Relaxed surfaces of NNbTi2C2 (P63/mmc)

Miller indices refer to the conventional cell with roughly a = 3.0 Å, c = 15.1 Å. A slab's termination, or an adsorbate's site, needn't be the most stable one. Unless it was free, the lattice is the bulk crystal's, which may come from another functional.

A (10-10) slab (16 C, 8 N, 8 Nb and 16 Ti atoms), relaxed in PBEsol:
48
Lattice="3.0447 0 0 0 15.0454 0 0 0 27.9638" pbc="T T F"
Nb 0 11.284 7.631
C 1.522 9.894 8.269
C 1.522 12.674 8.269
Ti 0 8.807 9.296
Ti 0 13.761 9.296
N 1.522 7.569 10.111
Nb 1.522 11.284 10.072
N 1.522 14.999 10.111
Ti 0 1.107 11.034
Ti 0 6.416 11.034
C 0 9.946 10.964
C 0 12.622 10.964
C 1.522 2.384 11.676
C 1.522 5.139 11.676
Ti 1.522 8.825 11.856
Ti 1.522 13.743 11.856
Nb 0 3.761 12.487
N 0 7.527 12.672
Nb 0 11.284 12.746
N 0 15.042 12.672
Ti 1.522 1.262 13.544
Ti 1.522 6.26 13.544
C 1.522 9.96 13.633
C 1.522 12.608 13.633
C 0 2.438 14.331
C 0 5.085 14.331
Ti 0 8.785 14.42
Ti 0 13.783 14.42
Nb 1.522 3.761 15.218
N 1.522 0.004 15.292
N 1.522 7.519 15.292
Nb 1.522 11.284 15.477
Ti 0 1.302 16.107
Ti 0 6.221 16.107
C 0 9.907 16.288
C 0 12.661 16.288
Ti 1.522 8.63 16.93
Ti 1.522 13.938 16.93
C 1.522 2.424 17
C 1.522 5.099 17
N 0 0.046 17.853
Nb 0 3.761 17.892
N 0 7.476 17.853
Ti 1.522 1.284 18.668
Ti 1.522 6.239 18.668
C 0 2.371 19.695
C 0 5.151 19.695
Nb 1.522 3.761 20.333

A (10-11) slab (16 C, 8 N, 8 Nb and 16 Ti atoms), relaxed in PBEsol with the first 22 atoms held:
48
Lattice="3.0447 0 0 1.5223 15.2747 0 0 0 27.9657" pbc="T T F"
C 3.045 1.161 11.685
C 1.522 8.723 12.118
N 3.045 13.909 12.135
C 3.045 3.821 12.152
C 1.522 11.383 12.584
Nb 1.522 2.339 12.784
Ti 3.045 7.441 12.786
Ti 1.522 15.003 13.219
N 1.522 6.044 13.433
Ti 3.045 12.36 13.648
Ti 3.045 4.647 14.081
Nb 1.522 9.749 14.083
C 1.522 0.706 14.282
C 1.522 3.366 14.749
C 3.045 8.267 14.715
N 1.522 13.454 14.732
C 3.045 10.927 15.182
Nb 3.045 1.884 15.381
Ti 1.522 6.986 15.383
Ti 3.045 14.548 15.816
N 3.045 5.589 16.031
Ti 1.522 11.905 16.245
C 1.522 12.185 7.643
Ti 3.045 13.182 8.523
Nb 1.522 10.659 8.942
C 3.045 9.11 9.452
N 1.522 14.356 9.64
C 3.045 11.801 10.012
Ti 1.522 7.878 10.268
Ti 1.522 0.029 10.732
N 3.045 6.474 10.888
Ti 1.522 12.795 11.074
Nb 3.045 10.199 11.497
Ti 1.522 5.192 11.644
Ti 1.522 4.187 16.644
Nb 3.045 9.15 16.621
C 3.045 0.241 16.886
C 3.045 2.918 17.345
N 3.045 12.986 17.29
C 1.522 7.877 17.377
Ti 3.045 6.426 17.828
Nb 1.522 1.422 17.987
Ti 1.522 14.098 18.319
N 1.522 5.149 18.565
Ti 3.045 3.769 19.163
C 3.045 15.012 19.513
C 1.522 2.504 19.986
Nb 3.045 1.016 20.371

A (20-21) slab (32 C, 16 N, 16 Nb and 32 Ti atoms), relaxed in PBEsol with the first 52 atoms held:
96
Lattice="3.0447 0 0 1.5223 30.2061 0 0 0 28.8901" pbc="T T F"
Nb 3.045 10.781 11.65
Ti 1.522 0.723 11.651
Ti 1.522 23.358 11.87
N 3.045 14.528 11.978
Ti 1.522 5.697 12.087
Nb 3.045 18.275 12.307
Ti 1.522 28.333 12.306
C 1.522 9.359 12.408
C 3.045 1.788 12.627
C 1.522 12.049 12.643
N 3.045 22.022 12.635
C 3.045 4.478 12.862
Ti 1.522 15.711 12.964
Nb 3.045 25.769 12.963
Ti 3.045 8.14 13.183
N 3.045 29.516 13.292
Ti 1.522 20.685 13.4
Nb 1.522 3.056 13.62
Ti 3.045 13.115 13.619
C 1.522 24.347 13.721
N 1.522 6.803 13.948
C 3.045 16.776 13.94
C 1.522 27.037 13.957
C 3.045 19.466 14.176
Ti 3.045 0.492 14.278
Nb 1.522 10.55 14.277
Ti 3.045 23.128 14.496
N 1.522 14.297 14.605
Ti 3.045 5.467 14.714
Nb 1.522 18.044 14.933
Ti 3.045 28.102 14.932
C 3.045 9.129 15.034
C 1.522 1.558 15.253
C 3.045 11.819 15.27
N 1.522 21.791 15.262
C 1.522 4.248 15.489
Ti 3.045 15.48 15.591
Nb 1.522 25.538 15.59
Ti 1.522 7.91 15.81
N 1.522 29.285 15.918
Ti 3.045 20.455 16.027
Nb 3.045 2.826 16.247
Ti 1.522 12.884 16.246
C 3.045 24.116 16.348
N 3.045 6.573 16.575
C 1.522 16.546 16.567
C 3.045 26.807 16.583
C 1.522 19.236 16.802
Ti 1.522 0.262 16.904
Nb 3.045 10.32 16.903
Ti 1.522 22.898 17.123
N 3.045 14.067 17.232
C 1.522 12.42 7.642
Nb 3.045 26.219 7.913
Ti 3.045 13.493 8.44
C 1.522 24.764 8.419
C 1.522 27.562 8.661
Nb 1.522 11.015 9.07
Ti 3.045 23.578 9.341
N 1.522 14.751 9.446
C 3.045 9.516 9.71
Ti 3.045 28.581 9.768
C 3.045 12.248 10.039
N 1.522 22.248 10.067
Nb 1.522 26.009 10.325
Ti 3.045 15.792 10.456
Ti 1.522 8.354 10.628
N 1.522 29.802 10.673
Ti 3.045 21.014 10.919
Ti 1.522 13.325 11.016
C 3.045 24.576 11.089
N 3.045 6.976 11.317
C 1.522 16.998 11.29
C 3.045 27.287 11.32
C 1.522 19.706 11.516
Ti 1.522 5.238 17.307
Ti 1.522 27.994 17.425
Nb 3.045 17.818 17.573
C 1.522 9.032 17.719
C 3.045 1.322 17.884
N 3.045 21.614 17.886
C 3.045 4.033 18.112
Ti 1.522 15.259 18.13
Ti 3.045 7.604 18.288
N 3.045 29.053 18.482
Ti 1.522 20.252 18.558
Nb 1.522 2.601 18.878
N 1.522 6.382 19.126
C 3.045 16.275 19.24
Ti 3.045 0.037 19.43
C 3.045 19.066 19.479
Ti 3.045 5.047 19.847
Nb 1.522 17.618 19.99
C 1.522 1.051 20.545
C 1.522 3.856 20.773
Nb 3.045 2.402 21.285

A (10-12) slab (20 C, 10 N, 10 Nb and 20 Ti atoms), relaxed in PBEsol:
60
Lattice="3.0447 0 0 0 15.9428 0 0 0 27.2217" pbc="T T F"
Nb 1.522 11.344 7.527
Ti 1.522 0.615 7.697
C 0 9.838 7.709
Ti 1.522 8.495 8.347
C 0 1.613 8.515
C 0 12.458 8.56
N 0 7.058 8.728
N 1.522 15.1 8.795
Ti 1.522 5.683 9.243
C 0 4.26 9.456
Nb 1.522 2.719 9.777
Ti 1.522 13.292 9.763
Nb 0 10.624 9.875
Ti 0 15.893 9.99
C 1.522 9.058 10.282
Ti 0 7.715 10.777
C 1.522 0.836 11.108
N 1.522 6.215 11.146
C 1.522 11.624 11.134
N 0 14.177 11.131
Ti 0 4.719 11.573
C 1.522 3.357 11.931
Nb 0 1.817 12.329
Ti 0 12.44 12.323
Nb 1.522 9.773 12.378
Ti 1.522 15.081 12.394
C 0 8.214 12.788
Ti 1.522 6.832 13.222
N 0 5.355 13.611
C 0 10.758 13.636
N 1.522 13.326 13.611
C 0 15.895 13.585
Ti 1.522 3.878 13.999
C 0 2.496 14.434
Nb 1.522 0.937 14.844
Ti 1.522 11.571 14.828
Nb 0 8.892 14.893
Ti 0 14.212 14.899
C 1.522 7.352 15.291
Ti 0 5.991 15.649
N 1.522 4.495 16.075
C 1.522 9.874 16.114
N 0 12.476 16.091
C 1.522 15.028 16.087
Ti 0 2.995 16.445
C 1.522 1.651 16.94
Ti 0 10.759 17.231
Nb 0 0.086 17.347
Nb 1.522 7.991 17.445
Ti 1.522 13.36 17.458
C 0 6.449 17.766
Ti 1.522 5.027 17.979
N 1.522 11.553 18.426
N 0 3.652 18.494
C 0 9.097 18.707
C 0 14.194 18.661
Ti 1.522 2.214 18.875
C 0 0.872 19.513
Ti 1.522 10.095 19.524
Nb 1.522 15.309 19.695
